Relaxed surfaces of HfTi3C3N (R3m)

Miller indices refer to the conventional cell with roughly a = 3.1 Å, c = 30.2 Å. A slab's termination, or an adsorbate's site, needn't be the most stable one. Unless it was free, the lattice is the bulk crystal's, which may come from another functional.

A (01-18) slab (12 C, 4 Hf, 4 N and 12 Ti atoms), relaxed in RPBE with the first 16 atoms held:
32
Lattice="3.1387 0 0 0 12.4906 0 0 0 21.7578" pbc="T T F"
C 1.569 7.757 6.215
C 1.569 1.517 6.294
C 1.569 4.621 6.262
N 1.569 10.975 6.312
Ti 0 3.062 6.41
Ti 0 6.141 6.366
Hf 0 9.378 6.354
Ti 0 0.031 6.459
Ti 1.569 1.537 8.522
C 0 3.059 8.495
Ti 1.569 4.577 8.464
C 0 6.154 8.475
Hf 1.569 7.744 8.495
C 0 12.449 8.51
N 0 9.391 8.556
Ti 1.569 10.987 8.58
C 1.569 1.506 10.711
Ti 0 3.013 10.683
C 1.569 4.569 10.744
Hf 0 6.138 10.718
Ti 0 9.44 10.716
C 1.569 10.904 10.711
Ti 0 12.475 10.689
N 1.569 7.824 10.775
Ti 1.569 1.46 12.802
Ti 1.569 7.869 12.779
Ti 1.569 10.921 12.791
C 0 9.33 12.902
C 0 12.414 12.926
C 0 2.983 13.017
Hf 1.569 4.587 12.95
N 0 6.274 12.979

A (01-18) slab (12 C, 4 Hf, 4 N and 12 Ti atoms), relaxed in RPBE with the first 16 atoms held:
32
Lattice="3.1387 0 0 0 12.4906 0 0 0 21.7578" pbc="T T F"
C 0 2.978 6.262
Hf 1.569 4.578 6.345
N 0 6.261 6.279
C 0 9.307 6.322
C 0 12.404 6.315
Ti 1.569 10.908 6.44
Ti 1.569 1.456 6.456
Ti 1.569 7.84 6.454
C 1.569 1.482 8.55
Hf 0 6.166 8.549
N 1.569 7.814 8.488
Ti 0 9.409 8.464
C 1.569 10.872 8.534
Ti 0 12.45 8.522
Ti 0 3 8.58
C 1.569 4.577 8.569
Ti 1.569 1.515 10.701
C 0 3.044 10.742
Ti 1.569 4.566 10.749
Ti 1.569 10.968 10.675
C 0 12.435 10.732
C 0 6.152 10.806
Hf 1.569 7.748 10.768
N 0 9.391 10.794
Ti 0 0.024 12.79
Ti 0 3.049 12.824
C 1.569 1.508 12.945
Ti 0 6.122 12.894
Hf 0 9.369 12.95
C 1.569 4.602 12.98
N 1.569 10.974 12.964
C 1.569 7.74 13.059

A (01-18) slab with N added as an adsorbate (24 C, 8 Hf, 9 N and 24 Ti atoms), relaxed in RPBE with the first 32 atoms held:
65
Lattice="6.2774 0 0 0 12.4906 0 0 0 21.7578" pbc="T T F"
C 0 2.978 6.262
C 3.139 2.978 6.262
Hf 1.569 4.578 6.345
Hf 4.708 4.578 6.345
N 0 6.261 6.279
N 3.139 6.261 6.279
C 0 9.307 6.322
C 3.139 9.307 6.322
C 0 12.404 6.315
C 3.139 12.404 6.315
Ti 1.569 10.908 6.44
Ti 4.708 10.908 6.44
Ti 1.569 1.456 6.456
Ti 4.708 1.456 6.456
Ti 1.569 7.84 6.454
Ti 4.708 7.84 6.454
C 1.569 1.482 8.55
C 4.708 1.482 8.55
Hf 0 6.166 8.549
Hf 3.139 6.166 8.549
N 1.569 7.814 8.488
N 4.708 7.814 8.488
Ti 0 9.409 8.464
Ti 3.139 9.409 8.464
C 1.569 10.872 8.534
C 4.708 10.872 8.534
Ti 0 12.45 8.522
Ti 3.139 12.45 8.522
Ti 0 3 8.58
Ti 3.139 3 8.58
C 1.569 4.577 8.569
C 4.708 4.577 8.569
Ti 1.569 1.507 10.684
Ti 4.708 1.502 10.69
C 0.001 3.033 10.732
C 3.137 3.033 10.732
Ti 4.708 4.549 10.729
Ti 1.569 4.551 10.742
Ti 4.708 10.945 10.672
Ti 1.569 10.963 10.687
C 3.14 12.43 10.718
C 6.276 12.43 10.718
C 3.142 6.138 10.808
C 6.274 6.138 10.808
Hf 1.569 7.758 10.838
Hf 4.708 7.759 10.783
N 3.151 9.389 10.778
N 6.265 9.389 10.778
Ti 0.004 0.023 12.771
Ti 3.134 0.023 12.771
Ti 0.008 3.019 12.812
Ti 3.131 3.019 12.812
C 1.569 1.495 12.93
C 4.708 1.499 12.937
Ti 3.192 6.049 12.876
Ti 6.224 6.049 12.876
N 1.569 11.006 12.883
C 1.569 4.57 12.985
C 4.708 4.576 12.963
C 4.708 7.719 13.043
Hf 3.145 9.393 13.011
Hf 6.271 9.394 13.011
N 4.708 10.955 12.989
C 1.569 7.686 13.077
N 1.569 8.378 14.236

A (01-18) slab with N added as an adsorbate (24 C, 8 Hf, 9 N and 24 Ti atoms), relaxed in RPBE with the first 32 atoms held:
65
Lattice="6.2774 0 0 0 12.4906 0 0 0 21.7578" pbc="T T F"
C 1.569 7.757 6.215
C 4.708 7.757 6.215
C 1.569 1.517 6.294
C 4.708 1.517 6.294
C 1.569 4.621 6.262
C 4.708 4.621 6.262
N 1.569 10.975 6.312
N 4.708 10.975 6.312
Ti 0 3.062 6.41
Ti 3.139 3.062 6.41
Ti 0 6.141 6.366
Ti 3.139 6.141 6.366
Hf 0 9.378 6.354
Hf 3.139 9.378 6.354
Ti 0 0.031 6.459
Ti 3.139 0.031 6.459
Ti 1.569 1.537 8.522
Ti 4.708 1.537 8.522
C 0 3.059 8.495
C 3.139 3.059 8.495
Ti 1.569 4.577 8.464
Ti 4.708 4.577 8.464
C 0 6.154 8.475
C 3.139 6.154 8.475
Hf 1.569 7.744 8.495
Hf 4.708 7.744 8.495
C 0 12.449 8.51
C 3.139 12.449 8.51
N 0 9.391 8.556
N 3.139 9.391 8.556
Ti 1.569 10.987 8.58
Ti 4.708 10.987 8.58
Ti 0 3.028 10.615
C 1.564 1.513 10.721
C 4.713 1.513 10.721
Ti 3.139 3.018 10.691
Hf 0 6.124 10.732
Hf 3.139 6.134 10.714
Ti 0 9.447 10.7
Ti 3.139 9.443 10.717
C 1.571 10.901 10.705
C 4.706 10.901 10.705
Ti 0 12.485 10.688
Ti 3.139 12.471 10.672
C 1.564 4.561 10.758
C 4.714 4.561 10.758
N 1.571 7.829 10.769
N 4.707 7.829 10.769
Ti 1.616 1.397 12.808
Ti 4.661 1.397 12.808
Ti 1.545 7.881 12.77
Ti 4.733 7.881 12.77
Ti 1.566 10.902 12.784
Ti 4.711 10.902 12.784
N 0 6.371 12.937
C 0 9.343 12.893
C 3.139 9.337 12.897
C 0 12.4 12.928
C 3.139 12.424 12.932
C 3.139 2.991 13.024
Hf 1.618 4.642 13.017
Hf 4.66 4.642 13.017
N 3.139 6.228 13.019
C 0 2.857 13.49
N 0 3.837 14.335

A (01-18) slab with N added as an adsorbate (24 C, 8 Hf, 9 N and 24 Ti atoms), relaxed in RPBE with the first 32 atoms held:
65
Lattice="6.2774 0 0 0 12.4906 0 0 0 21.7578" pbc="T T F"
C 0 2.978 6.262
C 3.139 2.978 6.262
Hf 1.569 4.578 6.345
Hf 4.708 4.578 6.345
N 0 6.261 6.279
N 3.139 6.261 6.279
C 0 9.307 6.322
C 3.139 9.307 6.322
C 0 12.404 6.315
C 3.139 12.404 6.315
Ti 1.569 10.908 6.44
Ti 4.708 10.908 6.44
Ti 1.569 1.456 6.456
Ti 4.708 1.456 6.456
Ti 1.569 7.84 6.454
Ti 4.708 7.84 6.454
C 1.569 1.482 8.55
C 4.708 1.482 8.55
Hf 0 6.166 8.549
Hf 3.139 6.166 8.549
N 1.569 7.814 8.488
N 4.708 7.814 8.488
Ti 0 9.409 8.464
Ti 3.139 9.409 8.464
C 1.569 10.872 8.534
C 4.708 10.872 8.534
Ti 0 12.45 8.522
Ti 3.139 12.45 8.522
Ti 0 3 8.58
Ti 3.139 3 8.58
C 1.569 4.577 8.569
C 4.708 4.577 8.569
Ti 1.569 1.496 10.674
Ti 4.708 1.508 10.691
C -0.001 3.042 10.748
C 3.139 3.042 10.748
Ti 1.569 4.57 10.749
Ti 1.569 10.965 10.667
Ti 4.708 10.966 10.66
C 0 12.432 10.721
C 3.139 12.432 10.721
Ti 4.708 4.585 10.752
C 0 6.15 10.812
C 3.139 6.15 10.812
Hf 1.569 7.746 10.754
Hf 4.708 7.74 10.788
N 0.001 9.396 10.783
N 3.137 9.396 10.783
Ti 3.151 0.004 12.775
Ti 6.265 0.004 12.775
Ti 0.064 2.975 12.803
Ti 3.075 2.975 12.803
C 1.569 1.507 12.934
C 4.708 1.495 12.948
Ti 0.068 6.179 12.943
Ti 3.07 6.179 12.943
Hf 3.142 9.391 12.938
Hf 6.274 9.391 12.938
C 1.569 4.599 12.977
C 4.708 7.825 13.031
N 1.569 10.99 12.961
N 4.708 10.985 12.955
C 4.708 4.549 13.117
C 1.569 7.734 13.077
N 4.708 5.343 14.126
